Relaxed structures: Pm-3m BaMoO3(100) on I-42m Cu2CdSiTe4(001)

5 cells of BaMoO3(100) on 2 of Cu2CdSiTe4(001), with [02-1] along [110]; the film is strained by −4.0% and −4.0% in the plane and +3.6% along its normal. The learned potential PET-MAD placed the film on the substrate, for up to three pairs of terminations. DFT then relaxed up to 6 Å on each side of the interface, with the rest of the substrate held and the rest of the film rigid, and the same atoms of each slab alone.

The interface (15 Ba, 8 Cd, 16 Cu, 15 Mo, 45 O, 8 Si and 32 Te atoms), relaxed in r2SCAN+rVV10:
139
Lattice="6.1193 6.1193 0 -6.1193 6.1193 0 0 0 48" pbc="T T F"
Te -1.181 1.543 6.706
Te 1.202 4.6 6.703
Cu -3.065 6.151 6.699
Cu 3.054 6.152 6.699
Te -1.181 7.663 6.706
Te 1.202 10.719 6.703
Cd 3.054 3.055 8.243
Cd 3.054 9.174 8.243
Si -0.002 0.001 8.339
Si -0.002 6.121 8.339
Te -1.428 4.713 9.907
Te 4.691 4.713 9.907
Te -4.696 7.525 9.912
Te 1.423 7.525 9.912
Cu 0 3.06 11.261
Cu -3.06 6.119 11.261
Cu 3.06 6.119 11.261
Cu 0 9.179 11.261
Te -1.655 1.655 12.617
Te -4.465 4.465 12.617
Te 1.655 4.465 12.617
Te -1.655 7.774 12.617
Cd 0 0 14.208
Si -3.06 3.06 14.208
Si 3.06 3.06 14.208
Cd 0 6.119 14.208
Te 1.655 1.655 15.799
Te -1.655 4.465 15.799
Te 4.465 4.465 15.799
Te 1.655 7.774 15.799
Cu 0 3.06 17.155
Cu -3.06 6.119 17.155
Cu 3.06 6.119 17.155
Cu 0 9.179 17.155
Te -1.405 1.405 18.511
Te -4.714 4.714 18.511
Te 1.405 4.714 18.511
Te -1.405 7.524 18.511
Si 0 0 20.102
Cd -3.06 3.06 20.102
Cd 3.06 3.06 20.102
Si 0 6.119 20.102
Te 1.405 1.405 21.693
Te -1.405 4.714 21.693
Te 4.714 4.714 21.693
Te 1.405 7.524 21.693
Cu 0 3.06 23.049
Cu -3.06 6.119 23.049
Cu 3.06 6.119 23.049
Cu 0 9.179 23.049
Te -1.572 1.585 24.38
Te 1.578 4.527 24.376
Te -1.66 7.806 24.385
Te 1.651 10.56 24.39
Si 3.027 3.132 26.017
Cd -6.059 6.084 26.026
Cd -0.07 6.151 25.982
Si 3.068 9.081 25.984
Cu 0.052 2.973 27.603
Te -1.789 4.581 27.631
Cu -0.019 9.216 27.632
Te 4.329 4.737 27.734
Te -4.219 7.492 27.68
Te 1.734 7.553 27.716
Ba -1.881 8.574 30.762
Ba 1.83 9.818 30.756
Ba 0.562 1.244 30.9
Ba -0.614 4.904 30.904
Ba 3.034 6.136 30.853
O -1.87 2.456 31.051
O 1.817 3.696 31.051
O -3.08 6.129 31.056
O 0.562 7.368 31.058
O -0.612 11.018 31.064
Mo -1.869 2.461 33.047
Mo 1.818 3.687 33.046
Mo -3.085 6.133 33.041
Mo 0.584 7.366 33.043
Mo -0.634 11.021 33.044
O -0.025 3.075 33.056
O -2.473 4.298 33.054
O 3.651 4.293 33.052
O -4.919 5.521 33.059
O 1.204 5.527 33.056
O -1.25 6.746 33.059
O 4.864 6.741 33.057
O -3.697 7.969 33.051
O 2.418 7.974 33.052
O -0.025 9.193 33.059
Ba -1.861 8.58 35.149
Ba 1.811 9.806 35.149
Ba 0.586 1.238 35.151
O -1.863 2.462 35.187
O 1.812 3.685 35.186
Ba -0.636 4.91 35.151
O -3.085 6.134 35.186
Ba 3.034 6.134 35.151
O 0.588 7.358 35.187
O -0.639 11.028 35.188
Mo -1.861 2.462 37.236
Mo 1.811 3.686 37.236
Mo -3.085 6.134 37.236
Mo 0.587 7.357 37.236
Mo -0.637 11.029 37.236
O -0.026 3.075 37.262
O -2.473 4.298 37.26
O 3.645 4.299 37.262
O -4.922 5.523 37.262
O 1.198 5.522 37.26
O -1.25 6.747 37.262
O 4.87 6.746 37.26
O -3.697 7.97 37.26
O 2.421 7.971 37.262
O -0.025 9.193 37.26
Ba 0.586 1.236 39.372
O -1.864 2.463 39.353
O 1.808 3.686 39.353
Ba -0.638 4.908 39.372
O -3.088 6.134 39.353
Ba 3.034 6.132 39.372
O 0.584 7.358 39.353
Ba -1.861 8.579 39.372
Ba 1.81 9.803 39.372
O -0.64 11.03 39.353
Mo -1.858 2.463 41.334
Mo 1.813 3.687 41.334
Mo -3.082 6.134 41.334
Mo 0.59 7.358 41.334
Mo -0.634 11.03 41.334
O -0.026 3.075 41.419
O -2.472 4.297 41.42
O 3.645 4.299 41.419
O -4.922 5.523 41.419
O 1.199 5.521 41.42
O -1.25 6.747 41.419
O 4.871 6.745 41.42
O -3.696 7.968 41.42
O 2.421 7.971 41.419
O -0.025 9.192 41.42

The strained slab of Pm-3m BaMoO3(100) alone (15 Ba, 15 Mo and 45 O atoms), relaxed in r2SCAN+rVV10:
75
Lattice="6.1193 6.1193 0 -6.1193 6.1193 0 0 0 24" pbc="T T F"
Ba 0.588 1.237 6.736
O -1.86 2.46 6.75
O 1.811 3.684 6.75
Ba -0.636 4.908 6.736
O -3.084 6.132 6.75
Ba 3.035 6.132 6.736
O 0.587 7.356 6.75
Ba -1.861 8.58 6.736
Ba 1.811 9.803 6.736
O -0.637 11.027 6.75
Mo -1.86 2.46 8.82
O -0.024 3.072 8.818
Mo 1.811 3.684 8.821
O -2.472 4.296 8.818
O 3.647 4.296 8.818
O -4.92 5.52 8.818
O 1.199 5.52 8.818
Mo -3.084 6.132 8.82
O -1.248 6.744 8.818
O 4.871 6.744 8.818
Mo 0.587 7.356 8.82
O -3.696 7.968 8.818
O 2.423 7.968 8.818
O -0.024 9.192 8.818
Mo -0.636 11.027 8.821
Ba 0.587 1.236 10.948
Ba -0.637 4.908 10.947
Ba 3.035 6.132 10.947
Ba -1.861 8.579 10.947
Ba 1.811 9.803 10.947
O -1.861 2.46 10.965
O 1.811 3.684 10.965
O -3.084 6.132 10.965
O 0.587 7.356 10.965
O -0.637 11.027 10.965
Mo -1.86 2.46 13.031
Mo 1.811 3.684 13.031
Mo -3.084 6.132 13.031
Mo 0.587 7.356 13.031
Mo -0.637 11.027 13.031
O -0.026 3.074 13.056
O -2.473 4.296 13.055
O 3.646 4.297 13.056
O -4.921 5.521 13.056
O 1.199 5.52 13.055
O -1.25 6.745 13.056
O 4.871 6.744 13.055
O -3.696 7.968 13.055
O 2.422 7.969 13.056
O -0.025 9.192 13.055
O -1.863 2.461 15.148
O 1.808 3.685 15.148
O -3.087 6.132 15.148
O 0.584 7.356 15.148
O -0.64 11.028 15.148
Ba 0.587 1.235 15.167
Ba -0.637 4.906 15.167
Ba 3.035 6.13 15.167
Ba -1.861 8.578 15.167
Ba 1.811 9.802 15.167
Mo -1.857 2.461 17.129
Mo 1.814 3.685 17.129
Mo -3.081 6.133 17.129
Mo 0.59 7.357 17.129
Mo -0.634 11.028 17.129
O -0.026 3.074 17.214
O -2.472 4.295 17.215
O 3.646 4.298 17.214
O -4.921 5.521 17.214
O 1.2 5.519 17.215
O -1.25 6.745 17.214
O 4.871 6.743 17.215
O -3.696 7.967 17.215
O 2.422 7.969 17.214
O -0.024 9.191 17.215

The interface (15 Ba, 8 Cd, 16 Cu, 15 Mo, 45 O, 8 Si and 32 Te atoms), relaxed in r2SCAN+rVV10:
139
Lattice="6.1193 6.1193 0 -6.1193 6.1193 0 0 0 48" pbc="T T F"
Te -1.181 1.543 6.996
Te 1.202 4.6 6.992
Cu -3.065 6.151 6.988
Cu 3.054 6.152 6.988
Te -1.181 7.663 6.996
Te 1.202 10.719 6.992
Cd 3.054 3.055 8.532
Cd 3.054 9.174 8.532
Si -0.002 0.001 8.628
Si -0.002 6.121 8.628
Te -1.428 4.713 10.196
Te 4.691 4.713 10.196
Te -4.696 7.525 10.201
Te 1.423 7.525 10.201
Cu 0 3.06 11.55
Cu -3.06 6.119 11.55
Cu 3.06 6.119 11.55
Cu 0 9.179 11.55
Te -1.655 1.655 12.906
Te -4.465 4.465 12.906
Te 1.655 4.465 12.906
Te -1.655 7.774 12.906
Cd 0 0 14.497
Si -3.06 3.06 14.497
Si 3.06 3.06 14.497
Cd 0 6.119 14.497
Te 1.655 1.655 16.088
Te -1.655 4.465 16.088
Te 4.465 4.465 16.088
Te 1.655 7.774 16.088
Cu 0 3.06 17.444
Cu -3.06 6.119 17.444
Cu 3.06 6.119 17.444
Cu 0 9.179 17.444
Te -1.405 1.405 18.8
Te -4.714 4.714 18.8
Te 1.405 4.714 18.8
Te -1.405 7.524 18.8
Si 0 0 20.391
Cd -3.06 3.06 20.391
Cd 3.06 3.06 20.391
Si 0 6.119 20.391
Te 1.405 1.405 21.982
Te -1.405 4.714 21.982
Te 4.714 4.714 21.982
Te 1.405 7.524 21.982
Cu 0 3.06 23.338
Cu -3.06 6.119 23.338
Cu 3.06 6.119 23.338
Cu 0 9.179 23.338
Te -1.615 1.696 24.666
Te 1.647 4.545 24.728
Te -1.643 7.688 24.727
Te 1.621 10.536 24.666
Si -3.057 9.175 26.285
Si 3.062 9.173 26.331
Cd 0.001 12.232 26.285
Cd 0.002 6.114 26.591
Te 1.116 2.225 27.762
Te -1.108 9.999 27.763
Te -2.541 4.963 27.882
Te 2.55 7.263 27.883
Cu -0.137 4.353 28.592
Cu 0.143 7.87 28.591
O -0.616 1.802 30.545
Mo 1.246 2.374 30.549
O 0.583 4.253 30.512
O -0.577 7.973 30.513
Mo -1.24 9.851 30.548
O 0.622 10.424 30.545
Mo -3.648 4.874 30.628
O 4.264 5.525 30.606
O -4.258 6.701 30.607
Mo 3.653 7.352 30.627
O -3.057 9.172 30.576
O -1.824 5.539 30.74
Mo 0.003 6.113 30.67
O 1.83 6.686 30.739
O 3.063 9.172 30.666
Ba -1.206 3.644 32.633
Ba 2.461 4.86 32.626
Ba -2.454 7.365 32.626
Ba 1.212 8.581 32.633
Ba 0.003 12.232 32.608
O 1.211 2.445 32.689
O -3.692 4.891 32.703
O 0.003 6.112 32.712
O 3.698 7.334 32.703
O -1.206 9.78 32.689
O -0.609 1.825 34.783
Mo 1.227 2.44 34.776
O 0.618 4.273 34.779
Mo -3.668 4.888 34.776
O -1.831 5.498 34.776
O 4.283 5.498 34.777
Mo 0.003 6.113 34.78
O -4.277 6.727 34.777
O 1.837 6.727 34.776
Mo 3.674 7.336 34.776
O -0.612 7.952 34.779
O -3.057 9.172 34.776
O 3.063 9.172 34.776
Mo -1.221 9.785 34.776
O 0.615 10.399 34.783
O 1.228 2.442 36.854
Ba -1.222 3.663 36.871
O -3.667 4.889 36.854
Ba 2.45 4.887 36.871
O 0.004 6.113 36.854
Ba -2.446 7.335 36.871
O 3.676 7.337 36.854
Ba 1.226 8.559 36.871
O -1.22 9.785 36.854
Ba 0.002 12.23 36.871
O -0.611 1.832 38.982
Mo 1.226 2.443 38.965
O 0.614 4.279 38.98
Mo -3.669 4.891 38.965
O -1.835 5.504 38.982
O 4.285 5.502 38.98
Mo 0.003 6.115 38.965
O -4.282 6.726 38.98
O 1.837 6.728 38.982
Mo 3.674 7.338 38.965
O -0.61 7.95 38.98
O -3.058 9.176 38.982
O 3.062 9.174 38.98
Mo -1.221 9.786 38.965
O 0.613 10.399 38.982
Ba -1.22 3.667 41.031
Ba 2.452 4.891 41.031
Ba -6.115 6.115 41.031
Ba -2.444 7.339 41.031
Ba 1.228 8.563 41.031
O 1.225 2.444 41.055
O -3.67 4.891 41.055
O 0.001 6.115 41.055
O 3.673 7.339 41.055
O -1.222 9.787 41.055

The strained slab of Pm-3m BaMoO3(100) alone (15 Ba, 15 Mo and 45 O atoms), relaxed in r2SCAN+rVV10:
75
Lattice="6.1193 6.1193 0 -6.1193 6.1193 0 0 0 24" pbc="T T F"
O -0.608 1.828 6.746
O 0.615 4.276 6.747
O -1.832 5.5 6.746
O 4.288 5.5 6.747
O -4.28 6.724 6.747
O 1.84 6.724 6.746
O -0.608 7.948 6.746
O -3.056 9.171 6.746
O 3.064 9.172 6.747
O 0.616 10.396 6.746
Mo 1.228 2.44 6.828
Mo -3.667 4.888 6.828
Mo 0.004 6.112 6.828
Mo 3.675 7.336 6.828
Mo -1.22 9.783 6.828
O 1.228 2.44 8.825
Ba -1.22 3.664 8.787
O -3.668 4.888 8.825
Ba 2.452 4.888 8.787
O 0.004 6.111 8.825
Ba -2.444 7.335 8.787
O 3.675 7.335 8.825
Ba 1.228 8.559 8.787
O -1.22 9.783 8.825
Ba 0.004 12.231 8.787
O -0.608 1.828 10.93
Mo 1.228 2.44 10.946
O 0.616 4.276 10.93
Mo -3.668 4.888 10.946
O -1.832 5.5 10.93
O 4.287 5.5 10.93
Mo 0.004 6.112 10.946
O -4.28 6.723 10.93
O 1.839 6.724 10.93
Mo 3.675 7.335 10.946
O -0.608 7.947 10.93
O -3.056 9.171 10.93
O 3.063 9.171 10.93
Mo -1.22 9.783 10.946
O 0.616 10.395 10.93
O 1.229 2.441 13.014
Ba -1.222 3.662 13.03
O -3.667 4.888 13.014
Ba 2.45 4.886 13.03
O 0.005 6.112 13.014
Ba -2.445 7.334 13.03
O 3.676 7.336 13.014
Ba 1.226 8.558 13.03
O -1.219 9.784 13.014
Ba 0.002 12.229 13.03
O -0.61 1.831 15.142
Mo 1.227 2.442 15.124
O 0.614 4.278 15.14
Mo -3.668 4.89 15.124
O -1.834 5.503 15.142
O 4.286 5.501 15.14
Mo 0.003 6.114 15.124
O -4.281 6.725 15.14
O 1.838 6.727 15.142
Mo 3.675 7.338 15.124
O -0.609 7.949 15.14
O -3.058 9.175 15.142
O 3.062 9.173 15.14
Mo -1.221 9.785 15.124
O 0.614 10.398 15.142
O 1.226 2.443 17.214
Ba -1.219 3.666 17.191
O -3.67 4.89 17.214
Ba 2.452 4.89 17.191
Ba -6.115 6.114 17.191
O 0.002 6.114 17.214
Ba -2.443 7.338 17.191
O 3.673 7.338 17.214
Ba 1.228 8.562 17.191
O -1.222 9.786 17.214
